Relaxed surfaces of La2Pd4GaGe3 (P-4m2)

Miller indices refer to the conventional cell with roughly a = 4.4 Å, c = 10.2 Å. A slab's termination, or an adsorbate's site, needn't be the most stable one. Unless it was free, the lattice is the bulk crystal's, which may come from another functional.

A (112) slab (4 Ga, 12 Ge, 8 La and 16 Pd atoms), relaxed in r2SCAN:
40
Lattice="6.1853 0 0 0 11.9029 0 0 0 24.8655" pbc="T T F"
Ge 1.565 10.631 8.014
Pd 1.558 4.394 8.188
Ga 5.924 2.745 8.329
Ge 3.368 2.719 8.393
La 4.653 11.6 8.505
La 4.604 5.884 8.588
Pd 0.134 8.749 8.734
Pd 2.948 8.719 8.733
Pd 1.538 1.019 8.843
Ge 1.507 6.692 9.077
Ge 4.631 9.039 10.515
Pd 4.655 3.035 10.584
Ga 3.022 1.13 10.932
Ge 0.096 1.155 10.964
La 1.54 4.091 11.062
Pd 3.081 7.054 11.121
Pd 6.17 7.066 11.146
La 1.545 10.121 11.227
Ge 4.635 5.164 11.76
Pd 4.672 11.253 11.798
Pd 1.58 1.303 13.068
Ge 1.542 7.392 13.106
La 4.637 2.435 13.638
Pd 3.077 5.491 13.72
Pd 6.174 5.502 13.744
La 4.632 8.465 13.804
Ge 3.188 11.401 13.901
Ga 6.115 11.426 13.933
Pd 1.562 9.521 14.281
Ge 1.538 3.517 14.35
Ge 4.6 5.864 15.789
Pd 4.631 11.537 16.023
Pd 3.227 3.807 16.132
Pd 6.041 3.837 16.133
La 1.511 6.672 16.278
La 1.561 0.956 16.36
Ge 0.275 9.837 16.472
Ga 2.831 9.811 16.536
Pd 4.651 8.163 16.678
Ge 4.658 1.925 16.851

A (100) slab (3 Ga, 9 Ge, 6 La and 12 Pd atoms), relaxed in r2SCAN with the first 10 atoms held:
30
Lattice="4.3737 0 0 0 10.1696 0 0 0 26.5741" pbc="T T F"
Pd 0 0 12.194
La 2.187 2.56 12.194
Ge 0 5.085 12.194
Pd 2.187 6.378 12.194
Ge 2.187 8.87 12.194
Pd 2.187 0 14.38
Ge 0 1.299 14.38
Pd 0 3.792 14.38
Ga 2.187 5.085 14.38
La 0 7.61 14.38
Ge 0 4.992 7.704
Pd 2.187 6.351 7.819
Ge 2.187 8.921 7.822
La 2.187 2.596 7.915
Pd 0 10.053 8.114
La 0 7.592 9.941
Pd 2.187 0.031 10.023
Pd 0 3.821 9.991
Ga 2.187 5.087 9.959
Ge 0 1.365 10.077
Ge 2.187 8.791 16.476
Pd 0 10.136 16.547
La 2.187 2.543 16.624
Ge 0 5.048 16.618
Pd 2.187 6.329 16.615
Pd 2.187 0.069 18.466
La 0 7.63 18.57
Ge 0 1.163 18.805
Pd 0 3.705 18.757
Ga 2.187 5.095 18.912

A (102) slab (4 Ga, 12 Ge, 8 La and 16 Pd atoms), relaxed in r2SCAN with the first 13 atoms held:
40
Lattice="4.3737 0 0 0 13.414 0 0 0 28.9032" pbc="T T F"
Ge 0 1.003 12.794
La 0 4.343 12.782
Pd 0 7.71 12.794
Pd 2.187 1.983 13.637
Pd 0 12.011 13.609
Pd 2.187 6.284 14.452
La 2.187 9.65 14.463
Ga 2.187 12.991 14.452
Ge 2.187 3.873 15.262
Ge 0 7.269 15.299
La 0 1.491 16.098
Pd 0 4.858 16.11
Ge 0 11.565 16.11
La 2.187 2.018 8.141
Pd 2.187 11.955 8.22
Ge 0 13.031 8.593
Ge 2.187 9.531 8.791
Ge 0 3.94 9.292
Pd 0 10.554 9.437
La 0 7.182 9.631
Pd 2.187 4.82 10.174
Pd 0 1.52 10.293
Ga 2.187 2.468 11.186
Pd 2.187 9.077 11.237
La 2.187 12.529 11.16
Ge 2.187 6.642 11.924
Ge 0 10.134 11.961
Pd 0 9.153 16.964
Pd 2.187 12.58 16.979
La 2.187 6.824 17.714
Ga 2.187 10.155 17.736
Pd 2.187 3.492 17.797
Ge 0 4.491 18.559
Ge 2.187 1.029 18.693
Pd 0 2.097 19.064
La 0 12.102 19.251
Ge 0 8.855 19.512
Pd 0 6.419 20.132
Pd 2.187 9.748 20.193
Ga 2.187 7.316 21.007

A (101) slab (3 Ga, 9 Ge, 6 La and 12 Pd atoms), relaxed in r2SCAN with the first 12 atoms held:
30
Lattice="4.3737 0 0 0 11.0702 0 0 0 27.6799" pbc="T T F"
La 2.187 0.623 11.838
La 0 6.127 11.824
Ge 0 2.943 12.835
Pd 2.187 8.478 12.835
Pd 2.187 4.131 13.346
Ge 0 9.672 13.349
Pd 0 0.892 14.334
Ge 2.187 6.421 14.331
Ga 2.187 2.079 14.844
Pd 0 7.614 14.844
La 0 4.399 15.842
La 2.187 9.966 15.856
La 2.187 2.514 8.086
Ge 0 4.694 8.727
Ge 0 0.352 9.218
Pd 2.187 10.286 9.198
Pd 2.187 5.813 9.345
Pd 0 2.625 10.317
Ge 2.187 8.099 10.358
Pd 0 9.297 10.799
Ga 2.187 3.827 10.853
Ge 0 1.18 16.832
Pd 2.187 6.801 16.887
Pd 2.187 2.409 17.349
Ge 0 7.971 17.313
Pd 0 10.245 18.328
Ge 2.187 4.671 18.507
Pd 0 5.81 18.48
Ga 2.187 0.308 18.999
La 0 2.622 19.541
